Relaxed structures from a DFT study of SiH4 adsorbed on bare In0.5Ga0.5As(110)

They can include metastable forms and reference structures, such as a clean host or a free molecule. Learned potentials proposed many of the starting structures, and made any amorphous part.

A slab (As30Ga15H4In15Si), relaxed in r2SCAN+rVV10 with the first 24 atoms held:
65
Lattice="10.1604 0 0 -0.0606 14.3474 0 0 0 26" pbc="T T F"
As 9.29 2.441 5
As 2.495 7.223 5.001
As 5.863 12.005 5.002
As 2.868 0.101 5.187
As 6.235 4.884 5.186
As 9.6 9.665 5.185
In 0.324 0.246 5.726
In 3.692 5.027 5.726
In 7.057 9.808 5.729
Ga 7.025 2.679 5.833
Ga 0.23 7.46 5.834
Ga 3.598 12.243 5.835
As 5.894 1.146 7.337
In 0.028 3.471 7.277
As 9.26 5.927 7.338
In 3.393 8.253 7.279
As 2.467 10.711 7.339
In 6.761 13.036 7.279
Ga 3.418 1.101 7.382
Ga 6.785 5.884 7.382
Ga -0.008 10.668 7.379
As 2.648 3.445 7.492
As 6.013 8.226 7.495
As 9.381 13.01 7.493
As 5.929 4.763 9.437
As 9.292 9.553 9.435
As 2.501 14.336 9.442
In 6.846 2.303 9.49
As 9.471 2.275 9.533
Ga 3.445 4.687 9.485
In 0.052 7.096 9.482
As 2.677 7.052 9.534
Ga 6.808 9.474 9.485
As 6.042 11.838 9.536
In 3.417 11.877 9.485
Ga 0.016 14.258 9.483
As 2.542 3.52 11.477
As 5.902 8.299 11.473
As 9.27 13.094 11.469
As 6.072 1.019 11.644
Ga 0.078 3.464 11.584
As 9.441 5.808 11.629
Ga 3.436 8.238 11.588
As 2.638 10.58 11.627
Ga 6.807 13.023 11.59
In 3.443 1.059 11.707
In 6.815 5.844 11.691
In 0.012 10.637 11.689
Ga 7.139 2.606 13.144
Ga 0.336 7.389 13.136
Ga 3.682 12.163 13.138
In 3.671 5.042 13.243
In 7.038 9.811 13.239
In 0.272 0.235 13.284
As 9.487 2.619 13.77
As 2.679 7.387 13.785
As 6.029 12.148 13.772
As 6.142 4.656 13.971
As 9.507 9.443 13.969
As 2.702 14.212 13.978
H 9.037 13.456 14.903
H 7.255 0.534 15.559
Si 8.28 14.019 16.074
H 9.299 0.47 16.873
H 7.756 12.88 16.859

A slab (As30Ga15H4In15Si), relaxed in r2SCAN+rVV10 with the first 24 atoms held:
65
Lattice="10.1604 0 0 -0.0606 14.3474 0 0 0 26" pbc="T T F"
As 9.29 2.441 5
As 2.495 7.223 5.001
As 5.863 12.005 5.002
As 2.868 0.101 5.187
As 6.235 4.884 5.186
As 9.6 9.665 5.185
In 0.324 0.246 5.726
In 3.692 5.027 5.726
In 7.057 9.808 5.729
Ga 7.025 2.679 5.833
Ga 0.23 7.46 5.834
Ga 3.598 12.243 5.835
As 5.894 1.146 7.337
In 0.028 3.471 7.277
As 9.26 5.927 7.338
In 3.393 8.253 7.279
As 2.467 10.711 7.339
In 6.761 13.036 7.279
Ga 3.418 1.101 7.382
Ga 6.785 5.884 7.382
Ga -0.008 10.668 7.379
As 2.648 3.445 7.492
As 6.013 8.226 7.495
As 9.381 13.01 7.493
As 5.929 4.763 9.436
As 9.292 9.552 9.435
As 2.501 14.335 9.441
In 6.846 2.304 9.489
As 9.472 2.275 9.533
Ga 3.444 4.687 9.486
In 0.052 7.095 9.483
As 2.678 7.052 9.534
Ga 6.808 9.474 9.485
As 6.043 11.838 9.536
In 3.418 11.877 9.485
Ga 0.016 14.258 9.482
As 2.541 3.519 11.478
As 5.902 8.3 11.474
As 9.272 13.094 11.467
As 6.073 1.019 11.643
Ga 0.077 3.462 11.586
As 9.441 5.806 11.629
Ga 3.437 8.238 11.589
As 2.639 10.581 11.627
Ga 6.809 13.023 11.589
In 3.444 1.059 11.706
In 6.815 5.845 11.691
In 0.013 10.637 11.689
Ga 7.139 2.606 13.142
Ga 0.336 7.388 13.136
Ga 3.684 12.164 13.138
In 3.672 5.041 13.243
In 7.039 9.812 13.239
In 0.273 0.233 13.283
As 9.485 2.615 13.774
As 2.68 7.387 13.785
As 6.031 12.149 13.773
As 6.142 4.656 13.969
As 9.509 9.442 13.969
As 2.704 14.211 13.977
H 9.071 13.432 14.89
H 7.301 0.472 15.654
Si 8.345 13.945 16.103
H 9.385 0.368 16.904
H 7.851 12.771 16.856

A slab (As30Ga15H4In15Si), relaxed in r2SCAN+rVV10 with the first 24 atoms held:
65
Lattice="10.1604 0 0 -0.0606 14.3474 0 0 0 26" pbc="T T F"
As 9.29 2.441 5
As 2.495 7.223 5.001
As 5.863 12.005 5.002
As 2.868 0.101 5.187
As 6.235 4.884 5.186
As 9.6 9.665 5.185
In 0.324 0.246 5.726
In 3.692 5.027 5.726
In 7.057 9.808 5.729
Ga 7.025 2.679 5.833
Ga 0.23 7.46 5.834
Ga 3.598 12.243 5.835
As 5.894 1.146 7.337
In 0.028 3.471 7.277
As 9.26 5.927 7.338
In 3.393 8.253 7.279
As 2.467 10.711 7.339
In 6.761 13.036 7.279
Ga 3.418 1.101 7.382
Ga 6.785 5.884 7.382
Ga -0.008 10.668 7.379
As 2.648 3.445 7.492
As 6.013 8.226 7.495
As 9.381 13.01 7.493
As 5.925 4.769 9.437
As 9.293 9.551 9.438
As 2.502 14.337 9.44
In 6.844 2.31 9.485
As 9.47 2.271 9.533
Ga 3.441 4.686 9.486
In 0.053 7.094 9.483
As 2.678 7.051 9.535
Ga 6.808 9.472 9.489
As 6.048 11.838 9.534
In 3.425 11.882 9.477
Ga 0.018 14.254 9.485
As 2.536 3.513 11.477
As 5.904 8.31 11.489
As 9.274 13.089 11.478
As 6.067 1.021 11.632
Ga 0.071 3.454 11.589
As 9.434 5.797 11.626
Ga 3.435 8.245 11.585
As 2.651 10.587 11.606
Ga 6.809 13.028 11.586
In 3.439 1.052 11.711
In 6.809 5.851 11.691
In 0.027 10.633 11.691
Ga 7.129 2.6 13.137
Ga 0.323 7.381 13.13
In 3.675 5.032 13.237
Ga 3.687 12.114 13.197
In 0.306 0.253 13.253
In 7.045 9.833 13.252
As 9.473 2.601 13.784
As 2.665 7.372 13.772
As 6.061 12.181 13.774
As 6.143 4.656 13.968
As 9.517 9.437 13.97
As 2.711 14.206 13.984
H 3.034 10.76 14.802
H 4.846 9.36 15.585
Si 3.712 10.205 16.024
H 2.715 9.421 16.784
H 4.206 11.355 16.816

A slab (As30Ga15H4In15Si), relaxed in r2SCAN+rVV10 with the first 24 atoms held:
65
Lattice="10.1604 0 0 -0.0606 14.3474 0 0 0 26" pbc="T T F"
As 9.29 2.441 5
As 2.495 7.223 5.001
As 5.863 12.005 5.002
As 2.868 0.101 5.187
As 6.235 4.884 5.186
As 9.6 9.665 5.185
In 0.324 0.246 5.726
In 3.692 5.027 5.726
In 7.057 9.808 5.729
Ga 7.025 2.679 5.833
Ga 0.23 7.46 5.834
Ga 3.598 12.243 5.835
As 5.894 1.146 7.337
In 0.028 3.471 7.277
As 9.26 5.927 7.338
In 3.393 8.253 7.279
As 2.467 10.711 7.339
In 6.761 13.036 7.279
Ga 3.418 1.101 7.382
Ga 6.785 5.884 7.382
Ga -0.008 10.668 7.379
As 2.648 3.445 7.492
As 6.013 8.226 7.495
As 9.381 13.01 7.493
As 5.929 4.771 9.439
As 9.292 9.552 9.435
As 2.499 14.333 9.44
In 6.852 2.316 9.476
As 9.475 2.273 9.532
Ga 3.445 4.688 9.485
In 0.049 7.093 9.485
As 2.675 7.052 9.534
Ga 6.808 9.469 9.487
As 6.045 11.834 9.535
In 3.421 11.876 9.485
Ga 0.013 14.254 9.489
As 2.541 3.523 11.477
As 5.903 8.294 11.478
As 9.27 13.093 11.489
As 6.078 1.022 11.606
Ga 0.076 3.462 11.584
As 9.434 5.803 11.631
Ga 3.438 8.235 11.59
As 2.639 10.579 11.626
Ga 6.801 13.027 11.587
In 3.454 1.066 11.693
In 6.806 5.832 11.709
In 0.014 10.634 11.691
Ga 0.336 7.382 13.137
Ga 3.69 12.161 13.132
Ga 7.114 2.547 13.197
In 7.041 9.814 13.238
In 0.31 0.268 13.254
In 3.672 5.035 13.252
As 9.489 2.618 13.773
As 2.679 7.383 13.785
As 6.031 12.154 13.773
As 6.138 4.639 13.983
As 9.509 9.437 13.968
As 2.722 14.217 13.971
H 6.473 1.184 14.791
H 8.221 14.134 15.585
Si 7.144 0.631 16.017
H 7.633 1.78 16.814
H 6.082 14.192 16.771
